Relaxed point defects in Pd2HfAu (I4/mmm)

Each is one defect in a periodic cell, named by the atoms that it adds and removes. Nearby atoms may have rearranged, and its site needn't be the most stable one. Unless it was free, the lattice is the bulk crystal's, which may come from another functional.

One Pd vacancy (Au12Hf12Pd23), relaxed in r2SCAN:
47
Lattice="-6.0595 -6.0595 -4.0381 6.0595 -6.0595 -4.0381 4.0397 -4.0397 8.0761" pbc="T T T"
Hf -0.001 -12.114 -8.046
Au 0.002 -12.079 -4.079
Hf -2.014 -10.098 -4.071
Hf 2.017 -10.101 -4.064
Au 0.001 -8.12 -4.083
Au 4.041 -8.084 -4.034
Hf -2.019 -6.06 -4.038
Pd 2.015 -12.124 -2.019
Pd 0.001 -10.102 -2.048
Pd 4.031 -10.108 -2.018
Pd -2.006 -8.088 -2.033
Pd 2.007 -8.087 -2.03
Pd 6.059 -8.068 -2.006
Pd -4.047 -6.052 -2.018
Pd 0 -6.053 -2.023
Pd 4.047 -6.052 -2.018
Pd -2.033 -4.041 -2.028
Pd 2.033 -4.039 -2.031
Au 2.06 -14.137 0.041
Hf 0.002 -12.117 0
Hf 4.038 -12.121 0.029
Au -2.018 -10.098 0.001
Au 2.015 -10.095 0
Au 6.062 -10.098 -0.001
Hf -4.038 -8.079 0.001
Hf -0.004 -8.082 -0.001
Hf 4.042 -8.077 0
Au -2.018 -6.065 0
Au 2.016 -6.061 -0.001
Hf -0.002 -4.042 0.004
Au 2.018 -2.021 0
Pd 2.027 -12.125 2.017
Pd 6.053 -12.127 2.017
Pd -0.009 -10.086 2.035
Pd 4.039 -10.114 2.027
Pd 8.089 -10.09 2.033
Pd -2.021 -8.074 2.048
Pd 2.023 -8.079 2.023
Pd 6.058 -8.082 2.018
Pd -0.003 -6.067 2.033
Pd 4.047 -6.054 2.005
Pd 2.028 -4.037 2.007
Hf 6.059 -10.1 4.036
Au 4.041 -8.073 4.036
Hf 2.02 -6.06 4.038
Au -0.042 -8.079 4.084
Pd 4.04 -6.053 6.069
